Relaxed structures: Aea2 Si2CN4(100) on Fd-3m ZnAl2S4(100)

3 cells of Si2CN4(100) on 2 of ZnAl2S4(100), with [013] along [001]; the film is strained by +1.3% and −2.7% in the plane and −0.3% along its normal. The learned potential PET-MAD placed the film on the substrate, for up to three pairs of terminations. DFT then relaxed up to 6 Å on each side of the interface, with the rest of the substrate held and the rest of the film rigid, and the same atoms of each slab alone.

The strained slab of Aea2 Si2CN4(100) alone (21 C, 84 N and 42 Si atoms), relaxed in r2SCAN+rVV10:
147
Lattice="7.0583 7.0583 0 -7.0583 7.0583 0 0 0 30.72" pbc="T T F"
N 3.44 4.8 6.553
N -3.619 7.152 6.554
N 3.44 9.505 6.553
N 1.521 2.676 7.053
C 0.311 2.844 7.1
N -0.877 2.933 7.142
Si 3.039 3.333 7.075
Si -4.02 5.685 7.075
N 1.521 7.382 7.053
C 0.31 7.55 7.1
N -0.878 7.639 7.142
Si 3.039 8.038 7.075
N 1.52 12.087 7.053
N -0.878 12.345 7.142
C 0.31 12.255 7.1
Si -2.524 3.108 7.619
Si 4.535 5.461 7.619
Si -2.524 7.814 7.619
N -2.841 4.774 7.9
N 4.218 7.127 7.9
N -2.841 9.48 7.9
N 4.421 4.788 9.244
N -2.638 7.141 9.244
N 4.421 9.493 9.244
Si -2.278 5.477 9.393
Si 4.78 7.83 9.393
Si -2.278 10.183 9.393
N -0.627 5.168 9.651
N 6.431 7.521 9.651
N -0.628 9.874 9.651
C 0.562 5.222 9.865
C -6.497 7.575 9.865
C 0.562 9.928 9.865
N 1.753 5.218 10.065
N -5.306 7.571 10.065
N 1.752 9.924 10.065
Si 3.399 5.477 10.442
Si -3.659 7.83 10.442
Si 3.399 10.182 10.442
N -3.287 4.783 10.613
N 3.772 7.136 10.613
N -3.286 9.489 10.613
N 3.774 4.787 11.975
N -3.285 7.14 11.975
N 3.774 9.492 11.975
Si -3.647 5.484 12.139
Si 3.411 7.837 12.139
Si -3.647 10.19 12.139
N 1.754 3.025 12.515
N -5.304 5.377 12.515
N 1.754 7.73 12.515
C 0.573 2.859 12.666
C 0.573 7.565 12.666
C 0.573 12.27 12.666
N -0.615 2.666 12.808
N -0.615 7.372 12.808
N -0.615 12.077 12.808
Si -2.232 3.1 13.162
Si 4.826 5.453 13.162
Si -2.232 7.806 13.162
N -2.615 4.762 13.319
N 4.443 7.115 13.319
N -2.615 9.468 13.319
N 4.444 4.753 14.7
N -2.615 7.106 14.7
N 4.444 9.459 14.7
Si -2.23 5.446 14.863
Si 4.828 7.799 14.863
Si -2.23 10.152 14.863
N -0.615 5 15.213
N 6.443 7.353 15.213
N -0.615 9.706 15.213
C 0.568 5.207 15.36
C -6.49 7.559 15.36
C 0.568 9.912 15.36
N 1.75 5.357 15.514
N -5.308 7.709 15.514
N 1.75 10.062 15.514
Si 3.409 5.476 15.875
Si -3.65 7.829 15.875
Si 3.409 10.182 15.875
N -3.284 4.778 16.045
N 3.775 7.131 16.045
N -3.284 9.484 16.045
N 3.774 4.787 17.406
N -3.285 7.14 17.406
N 3.774 9.492 17.406
Si -3.647 5.484 17.571
Si 3.411 7.837 17.571
Si -3.647 10.19 17.571
N 1.754 3.025 17.946
N -5.304 5.377 17.946
N 1.754 7.73 17.946
C 0.573 2.859 18.097
C 0.573 7.565 18.097
C 0.573 12.27 18.097
N -0.615 2.666 18.239
N -0.615 7.372 18.239
N -0.615 12.077 18.239
Si -2.232 3.1 18.593
Si 4.826 5.453 18.593
Si -2.232 7.806 18.593
N -2.615 4.762 18.751
N 4.443 7.115 18.751
N -2.615 9.468 18.751
N 4.422 4.759 20.12
N -2.636 7.112 20.12
N 4.422 9.465 20.12
Si -2.259 5.454 20.294
Si 4.799 7.807 20.294
Si -2.259 10.159 20.294
N -0.625 5.141 20.686
N 6.433 7.494 20.686
N -0.625 9.847 20.686
C 0.566 5.194 20.866
C -6.492 7.547 20.866
C 0.566 9.9 20.866
N 1.755 5.172 21.066
N -5.303 7.525 21.066
N 1.755 9.878 21.066
Si 3.407 5.455 21.331
Si -3.652 7.808 21.331
Si 3.407 10.161 21.331
N -3.301 4.767 21.479
N 3.758 7.12 21.479
N -3.301 9.473 21.479
N 3.948 4.751 22.832
N -3.11 7.103 22.832
N 3.948 9.456 22.832
Si -3.413 5.437 23.108
Si 3.645 7.79 23.108
Si -3.413 10.143 23.108
N -0.401 2.632 23.629
C 0.807 2.83 23.602
N 1.991 2.922 23.569
Si -1.917 3.309 23.629
N -5.067 5.275 23.569
Si 5.141 5.662 23.629
N -0.401 7.337 23.629
C 0.807 7.535 23.602
N 1.991 7.628 23.569
Si -1.917 8.015 23.629
N -0.401 12.043 23.629
C 0.807 12.241 23.602
N -2.301 4.779 24.16
N 4.757 7.132 24.16
N -2.301 9.485 24.16
